Relaxed structures from a DFT study of interstitial F at the (112)[1-10] symmetric tilt grain boundary in C11b MoSi2

They can include metastable forms and reference structures, such as a clean host or a free molecule. Learned potentials proposed many of the starting structures, and made any amorphous part.

A periodic cell (FMo56Si112), relaxed in r2SCAN with the first 20 atoms held:
169
Lattice="9.056 0 0 4.528 9.0347 0 0 0 28.2001" pbc="T T T"
Mo 1.132 0.516 0
Mo 5.66 0.516 0
Mo 5.66 5.033 0
Mo 10.188 5.033 0
Si 3.396 4.014 1.13
Si 7.924 4.014 1.13
Si 7.924 8.532 1.13
Si 12.452 8.532 1.13
Si 5.66 2.734 1.343
Si 10.188 2.734 1.343
Si 5.66 7.251 1.343
Si 10.188 7.251 1.343
Si 5.66 2.734 26.857
Si 10.188 2.734 26.857
Si 5.66 7.251 26.857
Si 10.188 7.251 26.857
Si 3.396 4.014 27.07
Si 7.924 4.014 27.07
Si 7.924 8.532 27.07
Si 12.452 8.532 27.07
Mo 3.396 1.694 2.2
Mo 7.924 1.693 2.2
Mo 3.396 6.211 2.2
Mo 7.924 6.211 2.2
Si 1.132 0.56 2.741
Si 5.66 0.559 2.74
Si 5.66 5.078 2.739
Si 10.188 5.077 2.74
Si 3.394 3.96 3.553
Si 7.924 3.96 3.553
Si 7.923 8.476 3.552
Si 12.452 8.476 3.552
Mo 5.659 2.824 4.085
Mo 10.187 2.825 4.088
Mo 5.66 7.342 4.089
Mo 10.188 7.341 4.087
Si 3.394 1.705 4.735
Si 7.924 1.705 4.735
Si 3.395 6.223 4.738
Si 7.923 6.224 4.738
Si 1.131 0.557 5.405
Si 5.659 0.554 5.401
Si 5.659 5.074 5.399
Si 10.187 5.072 5.405
Mo 3.395 3.963 6.084
Mo 7.923 3.963 6.084
Mo 7.923 8.475 6.086
Mo 12.451 8.475 6.086
Si 5.659 2.842 6.674
Si 10.187 2.842 6.696
Si 5.659 7.361 6.698
Si 10.187 7.353 6.688
Si 3.39 1.694 7.383
Si 7.928 1.694 7.383
Si 3.397 6.209 7.389
Si 7.921 6.209 7.389
Mo 1.131 0.575 8
Mo 5.659 0.565 7.998
Mo 5.659 5.093 8.012
Mo 10.187 5.093 8.014
Si 3.39 3.981 8.689
Si 7.928 3.981 8.689
Si 7.921 8.496 8.68
Si 12.453 8.496 8.68
Si 5.659 2.806 9.242
Si 10.186 2.823 9.35
Si 10.187 7.344 9.343
Si 5.658 7.345 9.376
Mo 3.391 1.715 9.995
Mo 7.926 1.714 9.994
Mo 3.402 6.223 10.026
Mo 7.915 6.222 10.026
Si 1.131 0.567 10.532
Si 5.658 0.581 10.541
Si 5.659 5.057 10.539
Si 10.186 5.078 10.538
Si 7.898 8.491 11.333
Si 12.475 8.491 11.334
Si 3.429 4 11.377
Si 7.888 4 11.377
Mo 5.659 2.752 11.801
Mo 10.186 2.836 11.895
Mo 5.658 7.399 11.912
Mo 10.186 7.354 11.869
Si 3.336 1.767 12.705
Si 7.98 1.767 12.705
Si 3.263 6.319 12.737
Si 8.054 6.319 12.737
Si 1.13 0.507 12.972
Si 5.658 0.497 12.962
Si 10.186 5.019 12.969
F 5.658 5.75 13.258
Si 5.658 2.926 14.062
Mo 7.915 8.528 14.101
Mo 12.457 8.528 14.1
Mo 3.309 3.958 14.167
Mo 8.007 3.958 14.167
Si 5.658 5.164 14.897
Si 1.13 0.481 15.231
Si 5.658 0.477 15.224
Si 10.186 5.019 15.263
Si 3.415 6.28 15.433
Si 7.901 6.28 15.433
Si 3.328 1.747 15.504
Si 7.988 1.747 15.504
Mo 10.186 2.81 16.325
Mo 5.658 7.335 16.292
Mo 10.186 7.337 16.317
Mo 5.658 2.799 16.354
Si 3.386 3.961 16.877
Si 7.931 3.961 16.877
Si 7.929 8.46 16.861
Si 12.444 8.46 16.861
Si 5.659 5.081 17.595
Si 1.131 0.553 17.669
Si 5.659 0.567 17.658
Si 10.187 5.077 17.673
Mo 3.399 1.694 18.206
Mo 7.918 1.694 18.206
Mo 3.399 6.209 18.191
Mo 7.918 6.209 18.191
Si 5.659 7.318 18.844
Si 5.659 2.802 18.933
Si 10.186 2.809 18.862
Si 10.187 7.331 18.852
Si 3.394 3.966 19.522
Si 7.923 3.966 19.522
Si 7.922 8.478 19.523
Si 12.451 8.478 19.523
Mo 1.131 0.558 20.193
Mo 5.659 0.557 20.2
Mo 5.659 5.078 20.182
Mo 10.187 5.077 20.195
Si 3.393 1.679 20.819
Si 7.925 1.679 20.819
Si 3.396 6.197 20.811
Si 7.922 6.197 20.811
Si 5.659 2.83 21.521
Si 10.187 2.829 21.508
Si 5.659 7.346 21.503
Si 10.187 7.343 21.51
Mo 3.395 3.951 22.118
Mo 7.923 3.951 22.118
Mo 7.923 8.466 22.116
Mo 12.452 8.466 22.116
Si 1.131 0.546 22.797
Si 5.659 0.546 22.797
Si 5.659 5.066 22.793
Si 10.187 5.064 22.799
Si 3.395 1.698 23.465
Si 7.924 1.698 23.465
Si 3.396 6.216 23.462
Si 7.923 6.216 23.462
Mo 5.66 2.818 24.114
Mo 10.188 2.818 24.113
Mo 5.66 7.335 24.111
Mo 10.188 7.335 24.113
Si 3.396 3.954 24.648
Si 7.924 3.954 24.648
Si 7.924 8.47 24.648
Si 12.452 8.47 24.648
Si 1.132 0.556 25.46
Si 5.66 0.556 25.46
Si 5.66 5.074 25.459
Si 10.188 5.074 25.46
Mo 3.396 1.691 26
Mo 7.924 1.691 26
Mo 3.396 6.209 26
Mo 7.924 6.209 26

A periodic cell (FMo56Si112), relaxed in r2SCAN with the first 20 atoms held:
169
Lattice="9.056 0 0 4.528 9.0347 0 0 0 28.2001" pbc="T T T"
Mo 1.132 0.516 0
Mo 5.66 0.516 0
Mo 5.66 5.033 0
Mo 10.188 5.033 0
Si 3.396 4.014 1.13
Si 7.924 4.014 1.13
Si 7.924 8.532 1.13
Si 12.452 8.532 1.13
Si 5.66 2.734 1.343
Si 10.188 2.734 1.343
Si 5.66 7.251 1.343
Si 10.188 7.251 1.343
Si 5.66 2.734 26.857
Si 10.188 2.734 26.857
Si 5.66 7.251 26.857
Si 10.188 7.251 26.857
Si 3.396 4.014 27.07
Si 7.924 4.014 27.07
Si 7.924 8.532 27.07
Si 12.452 8.532 27.07
Mo 3.383 1.691 2.196
Mo 7.911 1.691 2.196
Mo 3.383 6.208 2.196
Mo 7.91 6.209 2.196
Si 1.118 0.555 2.735
Si 5.646 0.556 2.736
Si 5.646 5.073 2.736
Si 10.174 5.073 2.734
Si 3.377 3.953 3.548
Si 7.904 3.953 3.547
Si 7.904 8.47 3.548
Si 12.432 8.47 3.548
Mo 5.639 2.817 4.082
Mo 10.167 2.817 4.079
Mo 5.639 7.334 4.082
Mo 10.168 7.334 4.081
Si 3.372 1.697 4.73
Si 7.9 1.697 4.731
Si 3.372 6.215 4.731
Si 7.899 6.214 4.73
Si 1.104 0.545 5.397
Si 5.632 0.546 5.397
Si 5.632 5.063 5.396
Si 10.16 5.064 5.391
Mo 3.365 3.947 6.076
Mo 7.892 3.948 6.072
Mo 7.893 8.465 6.074
Mo 12.422 8.466 6.077
Si 5.627 2.826 6.687
Si 10.153 2.827 6.678
Si 5.627 7.343 6.684
Si 10.154 7.347 6.685
Si 3.36 1.674 7.371
Si 7.888 1.677 7.379
Si 3.357 6.196 7.378
Si 7.886 6.196 7.375
Mo 1.097 0.557 7.996
Mo 5.617 0.558 7.998
Mo 5.617 5.073 7.996
Mo 10.15 5.076 7.982
Si 3.353 3.958 8.666
Si 7.872 3.962 8.657
Si 7.883 8.479 8.666
Si 12.411 8.48 8.669
Si 5.618 2.806 9.341
Si 10.135 2.808 9.294
Si 5.614 7.322 9.328
Si 10.145 7.325 9.333
Mo 3.343 1.689 10.017
Mo 7.873 1.68 9.984
Mo 3.35 6.201 9.994
Mo 7.874 6.207 9.98
Si 5.614 0.548 10.534
Si 1.097 0.551 10.537
Si 5.613 5.064 10.532
Si 10.123 5.066 10.504
Si 3.333 3.973 11.302
Si 7.866 3.972 11.315
Si 7.866 8.433 11.317
Si 12.416 8.447 11.32
Mo 10.011 2.831 11.795
Mo 5.614 2.814 11.889
Mo 5.628 7.297 11.86
Mo 10.149 7.337 11.873
Si 3.59 1.616 12.655
Si 7.879 1.796 12.762
Si 3.366 6.261 12.762
Si 7.886 6.299 12.763
Si 0.943 0.379 12.948
Si 10.122 5.049 12.937
Si 5.754 0.45 12.993
Si 5.649 5.01 12.982
F 2.234 2.561 13.428
Mo 7.948 4.011 14.104
Mo 7.913 8.547 14.085
Mo 12.441 8.51 14.101
Mo 3.576 4.08 14.259
Si 1.185 0.528 15.231
Si 10.295 5.011 15.22
Si 5.696 0.515 15.261
Si 5.747 5.041 15.264
Si 7.976 1.792 15.475
Si 3.469 6.301 15.466
Si 7.977 6.304 15.462
Si 3.506 1.77 15.607
Mo 5.731 2.83 16.347
Mo 10.234 7.346 16.311
Mo 5.724 7.37 16.323
Mo 10.236 2.828 16.361
Si 3.451 3.981 16.892
Si 7.985 3.973 16.869
Si 7.979 8.473 16.881
Si 12.505 8.48 16.86
Si 1.178 0.564 17.675
Si 5.719 0.562 17.686
Si 5.713 5.09 17.681
Si 10.235 5.086 17.668
Mo 3.449 1.702 18.223
Mo 7.971 1.7 18.213
Mo 3.444 6.228 18.222
Mo 7.972 6.222 18.211
Si 5.711 2.824 18.876
Si 10.23 2.823 18.874
Si 5.705 7.342 18.866
Si 10.234 7.336 18.861
Si 3.438 3.975 19.537
Si 7.967 3.973 19.531
Si 7.967 8.488 19.534
Si 12.495 8.491 19.529
Mo 1.174 0.57 20.209
Mo 5.698 0.569 20.209
Mo 5.7 5.087 20.209
Mo 10.227 5.087 20.207
Si 3.433 1.688 20.834
Si 7.962 1.689 20.822
Si 3.433 6.21 20.822
Si 7.962 6.207 20.82
Si 5.693 2.838 21.515
Si 10.221 2.838 21.514
Si 5.694 7.355 21.514
Si 10.221 7.354 21.513
Mo 3.427 3.958 22.13
Mo 7.955 3.958 22.127
Mo 7.955 8.474 22.128
Mo 12.483 8.475 22.127
Si 1.159 0.555 22.803
Si 5.689 0.554 22.804
Si 5.688 5.072 22.804
Si 10.216 5.072 22.803
Si 3.42 1.704 23.471
Si 7.948 1.705 23.468
Si 3.42 6.222 23.469
Si 7.948 6.221 23.468
Mo 5.681 2.823 24.122
Mo 10.209 2.823 24.121
Mo 5.681 7.34 24.121
Mo 10.209 7.34 24.12
Si 3.416 3.959 24.653
Si 7.944 3.959 24.652
Si 7.944 8.475 24.652
Si 12.472 8.476 24.652
Si 1.146 0.559 25.462
Si 5.674 0.559 25.462
Si 5.674 5.077 25.462
Si 10.202 5.077 25.462
Mo 3.409 1.694 26.006
Mo 7.937 1.694 26.006
Mo 3.409 6.211 26.006
Mo 7.937 6.211 26.006

A periodic cell (FMo56Si112), relaxed in r2SCAN with the first 20 atoms held:
169
Lattice="9.056 0 0 4.528 9.0347 0 0 0 28.2001" pbc="T T T"
Mo 1.132 0.516 0
Mo 5.66 0.516 0
Mo 5.66 5.033 0
Mo 10.188 5.033 0
Si 3.396 4.014 1.13
Si 7.924 4.014 1.13
Si 7.924 8.532 1.13
Si 12.452 8.532 1.13
Si 5.66 2.734 1.343
Si 10.188 2.734 1.343
Si 5.66 7.251 1.343
Si 10.188 7.251 1.343
Si 5.66 2.734 26.857
Si 10.188 2.734 26.857
Si 5.66 7.251 26.857
Si 10.188 7.251 26.857
Si 3.396 4.014 27.07
Si 7.924 4.014 27.07
Si 7.924 8.532 27.07
Si 12.452 8.532 27.07
Mo 3.396 1.69 2.189
Mo 7.924 1.69 2.19
Mo 3.396 6.207 2.188
Mo 7.924 6.207 2.189
Si 1.132 0.553 2.732
Si 5.66 0.553 2.732
Si 5.66 5.071 2.733
Si 10.188 5.071 2.733
Si 3.396 3.951 3.542
Si 7.923 3.95 3.544
Si 7.923 8.467 3.543
Si 12.451 8.468 3.543
Mo 5.66 2.813 4.071
Mo 10.187 2.813 4.07
Mo 5.66 7.33 4.071
Mo 10.187 7.33 4.071
Si 3.395 1.693 4.722
Si 7.923 1.693 4.724
Si 3.395 6.21 4.722
Si 7.923 6.21 4.724
Si 1.131 0.541 5.387
Si 5.66 0.541 5.387
Si 5.66 5.059 5.389
Si 10.187 5.059 5.389
Mo 3.395 3.942 6.058
Mo 7.923 3.942 6.063
Mo 7.923 8.458 6.062
Mo 12.451 8.46 6.061
Si 5.66 2.82 6.676
Si 10.187 2.82 6.676
Si 5.66 7.336 6.676
Si 10.187 7.336 6.676
Si 3.395 1.668 7.356
Si 7.923 1.671 7.367
Si 3.395 6.191 7.359
Si 7.923 6.185 7.369
Mo 1.132 0.548 7.977
Mo 5.658 0.548 7.977
Mo 5.659 5.066 7.979
Mo 10.187 5.066 7.979
Si 3.395 3.95 8.64
Si 7.923 8.459 8.649
Si 7.923 3.949 8.662
Si 12.451 8.467 8.653
Si 5.662 2.798 9.312
Si 10.183 2.798 9.312
Si 5.658 7.313 9.32
Si 10.187 7.313 9.32
Mo 3.395 6.201 9.95
Mo 3.395 1.667 9.956
Mo 7.923 1.675 9.968
Mo 7.923 6.192 9.979
Si 1.131 0.535 10.508
Si 5.658 0.535 10.508
Si 5.668 5.058 10.527
Si 10.178 5.058 10.527
Si 3.394 3.925 11.236
Si 7.922 3.944 11.333
Si 7.922 8.44 11.299
Si 12.451 8.463 11.309
Mo 5.658 2.797 11.833
Mo 10.187 2.797 11.833
Mo 5.662 7.328 11.857
Mo 10.183 7.328 11.857
Si 3.394 1.678 12.62
Si 3.395 6.27 12.619
Si 7.923 1.782 12.701
Si 7.923 6.275 12.71
Si 1.111 0.487 12.939
Si 5.677 0.487 12.939
Si 5.588 4.992 12.989
Si 10.256 4.992 12.988
Mo 3.393 3.824 13.747
Mo 7.923 3.987 14.092
Mo 7.922 8.524 14.1
Mo 12.45 8.524 14.06
Si 1.16 0.527 15.213
Si 5.629 0.527 15.213
Si 5.922 5.031 15.234
Si 9.925 5.03 15.234
F 3.396 5.087 15.343
Si 3.395 1.845 15.418
Si 7.923 1.783 15.409
Si 7.923 6.364 15.434
Si 3.395 6.702 15.668
Mo 5.655 2.834 16.319
Mo 10.191 2.834 16.319
Mo 5.679 7.375 16.327
Mo 10.168 7.375 16.327
Si 7.923 3.965 16.884
Si 7.923 8.511 16.87
Si 12.451 8.611 16.984
Si 3.395 3.862 17.134
Si 1.148 0.587 17.669
Si 5.643 0.587 17.669
Si 5.616 5.103 17.653
Si 10.231 5.103 17.653
Mo 3.395 1.683 18.244
Mo 7.923 1.734 18.213
Mo 7.923 6.229 18.209
Mo 3.395 6.252 18.268
Si 5.667 2.834 18.874
Si 10.18 2.834 18.874
Si 5.675 7.354 18.878
Si 10.172 7.354 18.878
Si 7.924 3.997 19.54
Si 3.396 3.978 19.611
Si 7.923 8.483 19.552
Si 12.452 8.505 19.568
Mo 1.131 0.581 20.212
Mo 5.661 0.581 20.212
Mo 5.659 5.094 20.208
Mo 10.188 5.094 20.208
Si 3.396 1.686 20.841
Si 7.923 1.701 20.83
Si 3.396 6.221 20.847
Si 7.924 6.211 20.826
Si 5.662 2.843 21.524
Si 10.185 2.843 21.524
Si 5.661 7.362 21.522
Si 10.187 7.362 21.522
Mo 3.396 3.962 22.142
Mo 7.924 3.965 22.129
Mo 7.924 8.479 22.132
Mo 12.452 8.482 22.136
Si 1.131 0.559 22.811
Si 5.66 0.559 22.811
Si 5.661 5.077 22.81
Si 10.187 5.077 22.81
Si 3.396 1.706 23.478
Si 7.924 1.71 23.475
Si 3.396 6.225 23.48
Si 7.924 6.224 23.474
Mo 5.66 2.827 24.123
Mo 10.188 2.827 24.123
Mo 5.66 7.343 24.122
Mo 10.188 7.344 24.122
Si 3.396 3.96 24.662
Si 7.924 3.961 24.655
Si 7.924 8.477 24.657
Si 12.452 8.479 24.658
Si 1.132 0.561 25.469
Si 5.66 0.561 25.469
Si 5.66 5.078 25.469
Si 10.187 5.078 25.469
Mo 3.396 1.695 26.007
Mo 7.924 1.695 26.007
Mo 3.396 6.213 26.008
Mo 7.924 6.212 26.006

A periodic cell (FMo56Si112), relaxed in r2SCAN with the first 20 atoms held:
169
Lattice="9.056 0 0 4.528 9.0347 0 0 0 28.2001" pbc="T T T"
Mo 1.132 0.516 0
Mo 5.66 0.516 0
Mo 5.66 5.033 0
Mo 10.188 5.033 0
Si 3.396 4.014 1.13
Si 7.924 4.014 1.13
Si 7.924 8.532 1.13
Si 12.452 8.532 1.13
Si 5.66 2.734 1.343
Si 10.188 2.734 1.343
Si 5.66 7.251 1.343
Si 10.188 7.251 1.343
Si 5.66 2.734 26.857
Si 10.188 2.734 26.857
Si 5.66 7.251 26.857
Si 10.188 7.251 26.857
Si 3.396 4.014 27.07
Si 7.924 4.014 27.07
Si 7.924 8.532 27.07
Si 12.452 8.532 27.07
Mo 3.396 1.692 2.195
Mo 7.924 1.692 2.195
Mo 3.396 6.21 2.195
Mo 7.924 6.21 2.196
Si 1.132 0.558 2.736
Si 5.66 0.557 2.735
Si 5.66 5.075 2.735
Si 10.188 5.075 2.735
Si 3.396 3.956 3.548
Si 7.924 3.956 3.547
Si 7.924 8.473 3.547
Si 12.452 8.474 3.546
Mo 5.66 2.82 4.079
Mo 10.188 2.82 4.08
Mo 5.66 7.338 4.08
Mo 10.188 7.338 4.08
Si 3.396 1.701 4.73
Si 7.924 1.702 4.729
Si 3.396 6.218 4.729
Si 7.924 6.219 4.731
Si 1.133 0.551 5.396
Si 5.66 0.551 5.394
Si 5.659 5.068 5.39
Si 10.188 5.067 5.394
Mo 3.396 3.954 6.074
Mo 7.923 3.954 6.072
Mo 7.924 8.471 6.075
Mo 12.452 8.471 6.072
Si 5.659 2.833 6.681
Si 10.188 2.833 6.683
Si 10.188 7.35 6.682
Si 5.66 7.351 6.683
Si 3.397 1.685 7.377
Si 7.926 1.683 7.374
Si 3.393 6.202 7.368
Si 7.924 6.204 7.38
Mo 1.134 0.565 7.995
Mo 5.66 0.565 7.992
Mo 5.66 5.083 7.987
Mo 10.187 5.081 7.993
Si 3.391 3.968 8.669
Si 7.922 3.969 8.652
Si 7.925 8.487 8.666
Si 12.451 8.481 8.661
Si 5.66 2.809 9.321
Si 10.194 2.814 9.326
Si 5.667 7.339 9.329
Si 10.173 7.338 9.322
Mo 3.396 1.702 9.992
Mo 7.929 1.695 9.98
Mo 3.389 6.222 9.976
Mo 7.926 6.212 9.993
Si 1.135 0.565 10.529
Si 5.664 0.564 10.523
Si 5.584 5.075 10.484
Si 10.202 5.075 10.518
Si 7.976 3.91 11.257
Si 7.908 8.496 11.311
Si 12.473 8.491 11.332
Si 3.414 3.968 11.373
Mo 5.675 2.803 11.853
Mo 10.191 2.821 11.881
Mo 5.674 7.333 11.863
Mo 10.186 7.367 11.86
Si 3.386 1.792 12.739
Si 7.941 1.765 12.747
Si 3.301 6.332 12.652
Si 6.187 5.004 12.758
Si 8.051 6.398 12.762
Si 1.125 0.489 12.965
Si 5.663 0.519 12.965
Si 10.175 5.022 12.95
Mo 3.138 3.971 14.1
Mo 8.038 4.004 14.1
F 4.981 5.057 14.1
Mo 7.926 8.546 14.1
Mo 12.436 8.511 14.099
Si 1.125 0.489 15.235
Si 5.663 0.519 15.235
Si 10.175 5.022 15.249
Si 6.187 5.004 15.442
Si 8.051 6.398 15.438
Si 3.386 1.792 15.46
Si 7.94 1.765 15.453
Si 3.301 6.332 15.548
Mo 5.675 2.803 16.346
Mo 10.191 2.821 16.319
Mo 5.674 7.333 16.337
Mo 10.186 7.367 16.339
Si 3.414 3.968 16.826
Si 7.976 3.91 16.943
Si 7.908 8.496 16.888
Si 12.473 8.49 16.868
Si 1.135 0.565 17.671
Si 5.664 0.564 17.677
Si 5.583 5.075 17.716
Si 10.202 5.075 17.682
Mo 3.396 1.702 18.207
Mo 7.929 1.695 18.219
Mo 3.389 6.222 18.224
Mo 7.926 6.212 18.206
Si 5.66 2.809 18.879
Si 10.194 2.813 18.874
Si 5.667 7.339 18.87
Si 10.173 7.338 18.877
Si 3.39 3.968 19.53
Si 7.922 3.969 19.547
Si 7.925 8.487 19.533
Si 12.451 8.481 19.539
Mo 1.135 0.565 20.204
Mo 5.66 0.565 20.208
Mo 5.66 5.083 20.212
Mo 10.187 5.081 20.206
Si 3.397 1.685 20.823
Si 7.926 1.683 20.826
Si 3.393 6.202 20.832
Si 7.924 6.204 20.82
Si 5.659 2.833 21.519
Si 10.188 2.833 21.517
Si 10.188 7.35 21.518
Si 5.66 7.351 21.517
Mo 3.396 3.954 22.125
Mo 7.923 3.954 22.128
Mo 7.924 8.471 22.125
Mo 12.452 8.471 22.127
Si 1.133 0.551 22.804
Si 5.66 0.551 22.806
Si 5.659 5.067 22.81
Si 10.188 5.067 22.806
Si 3.396 1.701 23.47
Si 7.924 1.702 23.471
Si 3.396 6.219 23.471
Si 7.924 6.219 23.469
Mo 5.66 2.82 24.12
Mo 10.188 2.82 24.12
Mo 5.66 7.338 24.12
Mo 10.188 7.338 24.119
Si 3.396 3.956 24.652
Si 7.924 3.956 24.653
Si 7.924 8.473 24.652
Si 12.452 8.473 24.654
Si 1.132 0.558 25.464
Si 5.66 0.558 25.465
Si 5.66 5.075 25.465
Si 10.188 5.075 25.464
Mo 3.396 1.692 26.005
Mo 7.924 1.692 26.005
Mo 3.396 6.21 26.005
Mo 7.924 6.21 26.004

A periodic cell (FMo56Si112), relaxed in r2SCAN with the first 20 atoms held:
169
Lattice="9.056 0 0 4.528 9.0347 0 0 0 28.2001" pbc="T T T"
Mo 1.132 0.516 0
Mo 5.66 0.516 0
Mo 5.66 5.033 0
Mo 10.188 5.033 0
Si 3.396 4.014 1.13
Si 7.924 4.014 1.13
Si 7.924 8.532 1.13
Si 12.452 8.532 1.13
Si 5.66 2.734 1.343
Si 10.188 2.734 1.343
Si 5.66 7.251 1.343
Si 10.188 7.251 1.343
Si 5.66 2.734 26.857
Si 10.188 2.734 26.857
Si 5.66 7.251 26.857
Si 10.188 7.251 26.857
Si 3.396 4.014 27.07
Si 7.924 4.014 27.07
Si 7.924 8.532 27.07
Si 12.452 8.532 27.07
Mo 3.409 1.691 2.196
Mo 7.937 1.691 2.196
Mo 3.409 6.209 2.196
Mo 7.937 6.208 2.196
Si 1.146 0.555 2.735
Si 5.674 0.556 2.736
Si 5.674 5.073 2.736
Si 10.202 5.073 2.734
Si 3.415 3.953 3.547
Si 7.942 3.953 3.548
Si 7.943 8.47 3.548
Si 12.471 8.47 3.548
Mo 5.68 2.816 4.081
Mo 10.208 2.817 4.079
Mo 5.681 7.334 4.082
Mo 10.208 7.334 4.081
Si 3.42 1.697 4.731
Si 7.947 1.697 4.73
Si 3.42 6.214 4.73
Si 7.947 6.214 4.731
Si 1.159 0.545 5.397
Si 5.686 0.546 5.397
Si 5.687 5.063 5.396
Si 10.215 5.064 5.391
Mo 3.427 3.948 6.072
Mo 7.954 3.946 6.075
Mo 7.953 8.466 6.077
Mo 12.482 8.465 6.074
Si 5.692 2.826 6.687
Si 10.221 2.826 6.678
Si 5.692 7.343 6.684
Si 10.22 7.346 6.684
Si 3.431 1.676 7.379
Si 7.959 1.674 7.371
Si 3.432 6.196 7.375
Si 7.962 6.195 7.378
Mo 1.165 0.557 7.995
Mo 5.702 0.558 7.998
Mo 5.702 5.072 7.996
Mo 10.225 5.076 7.981
Si 3.446 3.962 8.657
Si 7.966 3.957 8.666
Si 7.963 8.479 8.669
Si 12.491 8.479 8.666
Si 5.7 2.805 9.341
Si 10.239 2.808 9.294
Si 5.704 7.322 9.328
Si 10.23 7.325 9.333
Mo 3.445 1.68 9.984
Mo 7.975 1.688 10.017
Mo 3.444 6.207 9.98
Mo 7.969 6.2 9.993
Si 5.705 0.548 10.534
Si 1.165 0.55 10.537
Si 5.706 5.064 10.532
Si 10.251 5.066 10.504
Si 3.453 3.971 11.314
Si 7.985 3.973 11.303
Si 7.958 8.447 11.32
Si 12.507 8.433 11.317
Mo 10.364 2.831 11.795
Mo 5.704 2.813 11.889
Mo 5.689 7.297 11.86
Mo 10.225 7.336 11.873
Si 7.729 1.617 12.656
Si 3.44 1.795 12.761
Si 3.432 6.298 12.763
Si 7.952 6.261 12.763
Si 1.319 0.378 12.947
Si 10.253 5.048 12.936
Si 5.565 0.45 12.993
Si 5.668 5.01 12.982
F 9.085 2.56 13.428
Mo 3.369 4.01 14.104
Mo 7.933 8.509 14.102
Mo 12.46 8.545 14.085
Mo 7.74 4.081 14.258
Si 1.077 0.527 15.23
Si 10.078 5.01 15.22
Si 5.623 0.514 15.261
Si 5.57 5.04 15.264
Si 3.343 1.791 15.476
Si 3.342 6.303 15.461
Si 7.849 6.3 15.467
Si 7.814 1.77 15.607
Mo 5.588 2.83 16.348
Mo 10.142 7.346 16.311
Mo 5.595 7.369 16.323
Mo 10.139 2.827 16.361
Si 3.334 3.972 16.869
Si 7.869 3.98 16.892
Si 7.871 8.479 16.86
Si 12.396 8.472 16.881
Si 1.086 0.563 17.675
Si 5.601 0.562 17.685
Si 5.606 5.09 17.681
Si 10.14 5.086 17.668
Mo 3.349 1.699 18.213
Mo 7.871 1.701 18.224
Mo 3.347 6.222 18.212
Mo 7.875 6.227 18.222
Si 5.609 2.824 18.877
Si 10.146 2.823 18.874
Si 5.615 7.342 18.866
Si 10.142 7.336 18.861
Si 3.353 3.973 19.531
Si 7.882 3.975 19.537
Si 7.881 8.49 19.529
Si 12.409 8.488 19.534
Mo 1.09 0.57 20.21
Mo 5.623 0.569 20.21
Mo 5.62 5.087 20.209
Mo 10.149 5.087 20.207
Si 3.358 1.688 20.822
Si 7.887 1.688 20.834
Si 3.358 6.207 20.82
Si 7.887 6.209 20.822
Si 5.627 2.837 21.515
Si 10.155 2.838 21.514
Si 5.626 7.355 21.514
Si 10.155 7.354 21.513
Mo 3.365 3.958 22.127
Mo 7.893 3.958 22.13
Mo 7.893 8.475 22.127
Mo 12.421 8.474 22.128
Si 1.105 0.554 22.803
Si 5.632 0.554 22.804
Si 5.632 5.072 22.804
Si 10.16 5.072 22.803
Si 3.372 1.704 23.468
Si 7.9 1.704 23.471
Si 3.372 6.221 23.468
Si 7.9 6.222 23.469
Mo 5.639 2.823 24.122
Mo 10.167 2.823 24.121
Mo 5.639 7.34 24.121
Mo 10.167 7.34 24.12
Si 3.376 3.958 24.652
Si 7.905 3.959 24.653
Si 7.904 8.476 24.652
Si 12.432 8.475 24.652
Si 1.118 0.559 25.462
Si 5.646 0.559 25.462
Si 5.646 5.077 25.462
Si 10.174 5.077 25.462
Mo 3.383 1.694 26.006
Mo 7.911 1.694 26.006
Mo 3.383 6.211 26.006
Mo 7.911 6.211 26.006
